Relaxed structures from a DFT study of interstitial Zn at the As core of the 90° Shockley partial in GaAs (F-43m)

They can include metastable forms and reference structures, such as a clean host or a free molecule. Learned potentials proposed many of the starting structures, and made any amorphous part.

The defect in the dipole's cell (As288Ga288Zn), relaxed in r2SCAN:
577
Lattice="19.6274 -19.6999 0.0151 21.968 19.6999 -0.0305 0 0 16.0337" pbc="T T T"
As 20.446 -16.83 0.014
Ga 22.731 -15.995 0.014
As 15.689 -13.54 0.016
As 22.627 -13.543 0.009
Ga 18.002 -12.717 0.015
As 10.981 -10.282 0.017
As 17.965 -10.257 0.01
As 24.871 -10.245 0.001
Ga 20.28 -9.442 0.008
As 20.301 -6.985 0.009
Ga 15.691 -6.153 0.003
Ga 22.613 -6.164 0.008
Ga 29.476 -6.229 0.006
Ga 8.603 -6.139 0.014
As 29.512 -3.802 0.006
As 36.236 -3.751 0.035
As 8.514 -3.675 0.018
As 15.808 -3.693 0.001
As 22.704 -3.709 0.011
Ga 3.83 -2.88 0.012
Ga 18.165 -2.878 0.005
Ga 25.014 -2.877 0.016
As 18.488 -0.431 0.003
As 25.217 -0.419 0.033
As 38.285 -0.433 0.02
Ga 1.151 0.417 0.016
Ga 20.811 0.422 -0.008
As 28.156 2.797 -0.011
As 35.466 2.818 0.02
As 21.133 2.866 -0.002
As 14.354 3.004 -0.005
Ga 23.474 3.694 0.002
Ga 37.764 3.699 -0.001
Ga 16.643 3.759 -0.003
As 30.606 6.043 -0.003
As 16.714 6.191 0.001
As 23.587 6.151 -0.004
Ga 32.941 6.919 0.002
Ga 19.011 6.997 -0.006
Ga 25.923 6.956 -0.001
As 19.031 9.442 -0.005
As 25.956 9.421 -0.007
Ga 14.436 10.236 0.017
Ga 28.284 10.234 0.001
Ga 21.331 10.262 -0.011
As 21.294 12.716 -0.015
As 28.257 12.705 -0.011
Ga 16.69 13.509 0.002
Ga 23.598 13.533 -0.016
As 23.496 15.99 -0.022
Ga 18.87 16.807 -0.003
Ga 31.813 -2.996 0.052
As 31.818 -0.561 0.086
As 3.497 -0.423 0.066
Ga 7.909 0.42 0.068
Ga 27.536 0.393 0.087
Ga 30.629 3.531 0.071
As 14.408 12.673 0.051
Ga 35.958 0.365 0.159
Ga 13.885 0.623 0.252
Ga 11.624 0.624 1.325
Ga 12.172 -6.072 1.947
As 12.229 -3.583 1.863
As 10.968 2.943 1.904
As 17.005 -16.826 2.024
Ga 19.297 -15.988 2.021
As 19.179 -13.536 2.016
As 26.054 -13.499 1.992
Ga 14.476 -12.752 2.02
Ga 21.478 -12.715 2.011
As 14.469 -10.269 2.011
As 21.436 -10.263 2.009
As 28.317 -10.245 1.989
Ga 30.628 -9.478 1.997
Ga 9.82 -9.418 2.024
Ga 16.797 -9.441 2.017
Ga 23.735 -9.437 2.009
As 30.615 -7.055 1.996
As 16.827 -6.973 2.023
As 23.751 -6.99 2.007
As 9.829 -6.921 2.013
Ga 19.159 -6.162 2.018
Ga 26.055 -6.184 1.999
As 5.04 -3.685 2.024
As 19.268 -3.702 2.027
As 26.127 -3.738 1.998
Ga 21.599 -2.87 2.02
Ga 28.422 -2.927 1.999
Ga 14.661 -2.826 1.986
Ga 35.121 -2.821 2.024
As 28.723 -0.509 1.967
As 34.606 -0.453 1.987
As 21.841 -0.417 2.034
Ga 17.464 0.425 2.028
Ga 24.159 0.431 2.034
Ga 39.369 0.426 2.008
As 4.25 2.872 2.003
As 17.709 2.874 2.003
As 24.615 2.864 2.006
Ga 34.175 3.557 2.018
Ga 20.02 3.701 2.005
Ga 27.015 3.653 2.007
Ga 6.499 3.765 1.964
Ga 13.214 3.833 1.974
As 27.09 6.124 2.001
As 34.12 6.063 1.998
As 13.273 6.25 2
As 20.131 6.155 1.999
Ga 29.452 6.898 2.016
Ga 8.711 7.027 1.95
Ga 15.58 6.998 2.004
Ga 22.444 6.981 1.998
As 15.588 9.432 2.01
As 22.481 9.439 1.995
As 29.47 9.398 2
Ga 17.881 10.252 1.999
Ga 24.797 10.257 1.995
As 17.846 12.695 1.999
As 24.773 12.72 1.991
Ga 20.134 13.524 1.993
Ga 27.09 13.549 1.995
As 20.037 15.973 1.99
Ga 22.316 16.805 1.985
As 22.051 19.266 1.995
Ga 32.881 -6.178 2.062
As 32.854 -3.735 2.127
Ga 7.354 -2.814 2.061
As 15.165 -0.406 2.066
Ga 4.662 0.428 2.062
As 31.781 2.711 2.078
As 7.048 -0.355 2.202
Zn 31.012 0.386 2.255
As 11.743 -0.369 3.66
Ga 35.893 0.371 3.843
Ga 11.167 -2.77 3.918
Ga 27.628 0.356 3.92
Ga 9.864 3.82 3.936
As 9.854 6.246 3.948
As 20.457 -16.826 4.026
Ga 22.74 -15.988 4.022
As 15.695 -13.542 4.017
As 22.627 -13.54 4.016
Ga 18.007 -12.718 4.018
Ga 24.915 -12.713 4.01
As 10.983 -10.279 4.023
As 17.974 -10.259 4.016
As 24.87 -10.27 4.009
Ga 27.165 -9.466 3.997
Ga 13.302 -9.405 4.006
Ga 20.289 -9.441 4.014
As 20.318 -6.985 4.014
As 27.159 -7.037 4.002
As 13.317 -6.913 3.987
Ga 29.469 -6.31 3.998
Ga 22.631 -6.156 4.011
Ga 15.668 -6.122 4.024
Ga 8.676 -6.033 4.023
As 29.458 -3.906 3.978
As 15.753 -3.652 4.037
As 22.737 -3.702 4.012
As 36.253 -3.746 3.996
As 8.699 -3.519 4.029
Ga 3.811 -2.893 4.021
Ga 18.13 -2.858 4.028
Ga 25.053 -2.878 4.002
As 3.494 -0.433 4.027
As 25.299 -0.428 4.002
As 38.246 -0.427 3.983
Ga 1.174 0.424 4.016
As 28.166 2.791 4.012
As 35.468 2.827 3.999
As 14.286 2.886 3.963
As 21.137 2.872 4.012
As 7.582 2.996 3.991
Ga 16.585 3.696 4.002
Ga 23.479 3.706 4.004
Ga 37.767 3.699 3.988
As 16.687 6.147 4.003
As 30.609 6.059 4.046
As 23.595 6.165 4.002
Ga 32.947 6.923 3.999
Ga 12.146 7.037 4.002
Ga 18.989 6.969 4.001
Ga 25.933 6.976 3.998
As 19.02 9.419 3.998
As 25.976 9.446 3.996
As 12.137 9.461 4.002
Ga 14.442 10.239 4.007
Ga 21.321 10.248 3.999
Ga 28.31 10.275 3.994
As 14.42 12.671 4.015
As 21.289 12.701 3.996
As 28.314 12.764 3.991
Ga 16.698 13.515 3.999
Ga 23.591 13.521 3.995
As 23.484 15.977 3.991
Ga 18.882 16.816 3.988
As 18.446 -0.409 4.087
Ga 14.043 0.421 4.056
Ga 20.785 0.428 4.058
Ga 30.621 3.555 4.051
Ga 31.663 -2.977 4.164
Ga 8.067 0.612 4.264
As 31.144 -0.593 4.644
Ga 10.328 0.616 5.358
As 28.881 -0.62 5.776
As 34.887 -0.458 5.887
As 10.948 2.937 5.917
As 16.991 -16.827 6.027
Ga 19.29 -15.993 6.029
As 19.174 -13.538 6.025
As 26.054 -13.496 6.027
Ga 14.513 -12.714 6.017
Ga 21.476 -12.718 6.023
As 21.437 -10.263 6.02
As 14.486 -10.243 6.007
As 28.317 -10.245 6.002
Ga 30.62 -9.461 6.024
Ga 9.82 -9.416 6.024
Ga 16.814 -9.431 6.017
Ga 23.737 -9.436 6.012
As 16.846 -6.969 6.013
As 23.756 -6.989 6.015
As 30.615 -7.037 6.023
As 9.827 -6.921 6.027
Ga 32.916 -6.266 6.045
Ga 19.178 -6.155 6.017
Ga 26.063 -6.191 6.009
Ga 12.168 -6.072 6.009
As 5.021 -3.713 6.016
As 19.295 -3.699 6.016
As 26.13 -3.748 6.009
As 12.216 -3.578 6.006
Ga 28.439 -3.016 5.972
Ga 21.631 -2.866 6.018
Ga 35.109 -2.92 5.985
Ga 7.327 -2.839 6.016
As 21.937 -0.417 6.028
Ga 4.515 0.434 6.048
Ga 24.269 0.428 6.014
Ga 39.343 0.422 5.979
As 4.248 2.885 6.014
As 17.685 2.869 6.014
As 24.617 2.873 6.007
Ga 13.237 3.74 5.974
Ga 20.007 3.698 6.009
Ga 26.993 3.674 5.978
Ga 34.266 3.664 6.01
Ga 6.51 3.768 6.023
As 27.084 6.141 6.003
As 34.166 6.134 6.002
As 13.261 6.183 5.992
As 20.123 6.154 6.008
Ga 8.716 7.021 5.968
Ga 15.562 6.978 6.002
Ga 22.44 6.977 6.003
Ga 29.432 6.95 6.013
As 15.581 9.416 6.004
As 22.478 9.433 6.003
As 29.462 9.431 6.007
Ga 17.878 10.234 6
Ga 24.796 10.246 6.001
As 17.851 12.676 5.99
As 24.767 12.706 5.997
Ga 20.134 13.524 5.998
Ga 27.083 13.526 5.992
As 20.04 15.977 5.99
Ga 22.32 16.815 5.997
As 22.057 19.279 5.998
As 32.887 -3.842 6.073
Ga 14.618 -2.796 6.061
As 6.804 -0.416 6.102
Ga 17.282 0.43 6.08
As 31.94 2.791 6.088
As 14.893 -0.341 6.201
Ga 32.609 0.387 6.306
As 10.197 -0.399 7.676
Ga 10.825 -2.799 7.923
Ga 27.893 0.402 7.9
Ga 35.951 0.364 7.895
Ga 9.876 3.788 7.935
As 20.458 -16.826 8.033
Ga 22.741 -15.987 8.034
As 15.689 -13.539 8.027
As 22.636 -13.533 8.027
Ga 18.006 -12.714 8.03
Ga 24.914 -12.668 8.019
As 10.984 -10.269 8.032
As 17.972 -10.252 8.026
As 24.886 -10.228 8.018
Ga 13.313 -9.431 8.014
Ga 20.29 -9.433 8.024
Ga 27.189 -9.422 8.006
As 13.348 -6.954 7.993
As 20.321 -6.974 8.025
As 27.208 -6.978 8.015
Ga 15.692 -6.15 8.019
Ga 29.519 -6.19 8.026
Ga 8.603 -6.138 8.033
Ga 22.64 -6.149 8.021
As 36.255 -3.79 7.977
As 8.513 -3.673 8.039
As 15.808 -3.69 8.017
As 22.756 -3.69 8.021
As 29.575 -3.738 8.016
Ga 3.837 -2.882 8.033
Ga 18.164 -2.874 8.021
Ga 25.083 -2.86 8.01
As 18.484 -0.426 8.019
As 25.477 -0.419 7.95
As 38.268 -0.442 7.984
Ga 1.179 0.422 8.046
Ga 20.806 0.427 8.002
As 28.193 2.845 7.967
As 35.47 2.809 8.008
As 7.634 2.89 8.006
As 21.133 2.873 8.013
As 14.349 3.006 8.012
Ga 30.609 3.612 8.02
Ga 23.476 3.705 8.005
Ga 37.773 3.7 8.006
Ga 16.638 3.764 8.012
As 30.609 6.096 8.011
As 9.845 6.217 7.967
As 16.71 6.196 8.012
As 23.585 6.16 8.01
Ga 32.95 6.937 8.001
Ga 12.143 7.001 7.995
Ga 19.007 6.999 8.011
Ga 25.923 6.959 8.008
As 12.137 9.429 8.003
As 19.029 9.443 8.01
As 25.956 9.423 8.01
Ga 14.445 10.202 8.014
Ga 28.283 10.239 8.015
Ga 21.331 10.261 8.007
As 14.426 12.628 8.028
As 21.298 12.713 8.003
As 28.256 12.709 8.008
Ga 16.705 13.472 7.991
Ga 23.602 13.531 8.004
As 23.503 15.988 7.999
Ga 18.878 16.794 7.99
Ga 31.901 -3.024 8.136
As 3.518 -0.423 8.091
Ga 7.909 0.422 8.094
Ga 13.876 0.626 8.269
As 32.475 -0.636 8.571
Ga 11.615 0.623 9.358
As 34.729 -0.623 9.766
As 12.229 -3.583 9.881
Ga 24.261 0.426 9.932
As 10.966 2.942 9.924
As 17.009 -16.824 10.028
Ga 19.304 -15.985 10.036
As 19.181 -13.533 10.031
As 26.052 -13.498 10.009
Ga 14.477 -12.758 10.03
Ga 21.482 -12.709 10.028
As 14.467 -10.273 10.025
As 21.445 -10.255 10.026
As 28.31 -10.247 10.007
Ga 30.616 -9.484 10.02
Ga 9.821 -9.415 10.041
Ga 16.798 -9.443 10.031
Ga 23.746 -9.424 10.026
As 30.604 -7.059 10.029
As 16.831 -6.973 10.036
As 23.772 -6.974 10.023
As 9.829 -6.919 10.032
Ga 19.165 -6.159 10.028
Ga 26.08 -6.16 10.018
Ga 12.173 -6.072 9.965
As 5.04 -3.687 10.047
As 19.281 -3.697 10.033
As 26.175 -3.706 10.017
Ga 35.135 -3.038 9.996
Ga 21.617 -2.863 10.015
Ga 28.492 -2.923 10.026
Ga 14.66 -2.825 10.001
As 28.796 -0.468 9.978
As 21.91 -0.412 9.995
Ga 17.458 0.431 10.04
Ga 39.341 0.427 9.982
As 4.252 2.872 10.024
As 17.707 2.881 10.019
As 24.63 2.867 9.999
Ga 34.177 3.554 9.999
Ga 20.019 3.707 10.019
Ga 27.021 3.655 10.001
Ga 6.498 3.766 9.985
Ga 13.212 3.832 9.994
As 27.093 6.125 10.008
As 34.111 6.058 10.002
As 13.273 6.247 10.018
As 20.128 6.161 10.017
Ga 29.448 6.918 10.032
Ga 8.708 7.025 9.968
Ga 15.582 6.991 10.02
Ga 22.443 6.983 10.016
As 15.59 9.422 10.024
As 22.479 9.44 10.015
As 29.468 9.41 10.019
Ga 17.881 10.246 10.016
Ga 24.797 10.254 10.015
As 17.845 12.69 10.01
As 24.773 12.717 10.013
Ga 20.134 13.519 10.007
Ga 27.09 13.548 10.016
As 20.032 15.97 9.996
Ga 22.312 16.806 9.998
As 22.028 19.267 9.999
Ga 32.915 -6.345 10.071
As 32.905 -3.94 10.126
Ga 7.354 -2.814 10.083
As 15.16 -0.404 10.08
Ga 4.667 0.427 10.091
As 31.719 2.786 10.065
As 7.05 -0.355 10.227
Ga 31.077 0.407 10.244
As 11.75 -0.372 11.684
Ga 11.17 -2.772 11.937
As 38.177 -0.436 11.927
Ga 27.584 0.43 11.889
Ga 35.804 0.4 11.892
As 20.454 -16.827 12.041
Ga 22.738 -15.987 12.04
As 15.685 -13.553 12.031
As 22.628 -13.538 12.033
Ga 18.002 -12.725 12.032
Ga 24.916 -12.707 12.027
As 10.985 -10.283 12.039
As 17.97 -10.265 12.031
As 24.876 -10.261 12.027
Ga 13.304 -9.407 12.022
Ga 20.286 -9.445 12.028
Ga 27.173 -9.449 12.015
As 20.314 -6.987 12.026
As 27.175 -7.013 12.026
As 13.319 -6.914 12.002
Ga 22.626 -6.156 12.021
Ga 29.482 -6.245 12.032
Ga 15.67 -6.122 12.037
Ga 8.676 -6.033 12.043
As 29.512 -3.812 12.042
As 36.255 -3.764 12.035
As 15.758 -3.651 12.048
As 22.732 -3.701 12.016
As 8.699 -3.519 12.049
Ga 3.802 -2.892 12.039
Ga 18.136 -2.857 12.032
Ga 25.048 -2.873 12.006
As 3.473 -0.433 12.042
As 25.268 -0.412 11.964
Ga 1.147 0.42 12.028
Ga 20.819 0.423 12.029
As 28.155 2.828 12.04
As 35.44 2.839 11.995
As 14.287 2.885 11.981
As 21.144 2.87 12.018
As 7.582 2.995 12.01
Ga 16.585 3.699 12.021
Ga 23.488 3.695 12.01
Ga 37.77 3.686 11.993
Ga 9.861 3.819 11.956
As 9.852 6.244 11.964
As 16.685 6.15 12.027
As 23.598 6.156 12.014
Ga 32.95 6.919 12.017
Ga 12.143 7.031 12.019
Ga 18.987 6.972 12.022
Ga 25.936 6.965 12.016
As 19.015 9.424 12.022
As 25.977 9.438 12.014
As 12.137 9.453 12.019
Ga 14.453 10.197 12.038
Ga 21.318 10.249 12.019
Ga 28.309 10.273 12.018
As 21.282 12.704 12.017
As 28.313 12.762 12.012
Ga 16.703 13.49 12.021
Ga 23.585 13.521 12.013
As 23.474 15.978 12.009
Ga 18.877 16.805 11.993
Ga 31.814 -3.057 12.115
As 18.468 -0.409 12.081
Ga 14.047 0.419 12.076
Ga 30.606 3.582 12.091
As 30.604 6.075 12.063
As 14.438 12.616 12.058
As 31.893 -0.622 12.263
Ga 8.071 0.612 12.29
Ga 10.327 0.615 13.372
As 10.949 2.936 13.934
As 16.969 -16.833 14.042
Ga 19.276 -16.005 14.042
As 19.163 -13.55 14.042
As 26.052 -13.497 14.043
Ga 14.519 -12.715 14.039
Ga 21.465 -12.731 14.039
As 21.421 -10.279 14.036
As 14.486 -10.246 14.024
As 28.315 -10.247 14.018
Ga 23.719 -9.458 14.028
Ga 30.617 -9.46 14.035
Ga 9.821 -9.423 14.044
Ga 16.812 -9.433 14.033
As 16.842 -6.972 14.028
As 23.716 -7.018 14.031
As 30.613 -7.035 14.041
As 9.829 -6.926 14.044
Ga 19.172 -6.159 14.03
Ga 26.015 -6.236 14.028
Ga 12.17 -6.074 14.026
As 26.031 -3.806 14.033
As 5.017 -3.714 14.032
As 19.286 -3.702 14.026
As 12.22 -3.58 14.023
Ga 28.323 -3.088 14.039
Ga 21.62 -2.873 14.025
Ga 7.322 -2.837 14.033
As 28.135 -0.638 13.998
As 35.15 -0.473 14.042
As 21.913 -0.423 14.026
Ga 24.231 0.434 14.012
Ga 39.261 0.413 13.989
As 4.245 2.882 14.03
As 17.691 2.867 14.028
As 24.61 2.87 14.026
Ga 13.238 3.737 13.992
Ga 20.014 3.689 14.022
Ga 26.985 3.666 14.041
Ga 34.274 3.679 14.048
Ga 6.506 3.767 14.039
As 20.126 6.148 14.023
As 27.083 6.133 14.027
As 34.169 6.141 14.024
As 13.263 6.18 14.009
Ga 29.432 6.937 14.05
Ga 8.714 7.019 13.983
Ga 15.563 6.977 14.033
Ga 22.443 6.969 14.02
As 15.58 9.415 14.049
As 22.477 9.427 14.019
As 29.463 9.421 14.028
Ga 17.874 10.243 14.027
Ga 24.795 10.242 14.017
As 17.839 12.69 14.031
As 24.764 12.703 14.013
Ga 20.124 13.532 14.018
Ga 27.08 13.526 14.01
As 20.021 15.988 14.014
Ga 22.303 16.818 14.011
As 22.002 19.279 13.999
Ga 32.923 -6.286 14.071
As 32.909 -3.867 14.104
Ga 35.131 -2.94 14.05
Ga 14.625 -2.796 14.076
As 6.792 -0.415 14.116
Ga 4.503 0.429 14.061
Ga 17.303 0.426 14.087
As 31.952 2.785 14.085
Ga 30.424 -0.539 14.18
As 14.911 -0.342 14.215
Ga 32.965 0.476 14.218
As 10.197 -0.398 15.685
Ga 10.825 -2.797 15.936
Ga 24.905 -12.681 16.036
Ga 13.31 -9.437 16.033
Ga 27.174 -9.446 16.024
As 13.346 -6.958 16.01
As 27.173 -7.012 16.029
As 7.635 2.89 16.02
Ga 9.876 3.79 15.95
As 9.847 6.22 15.982
Ga 12.145 7.004 16.009
As 12.139 9.432 16.013
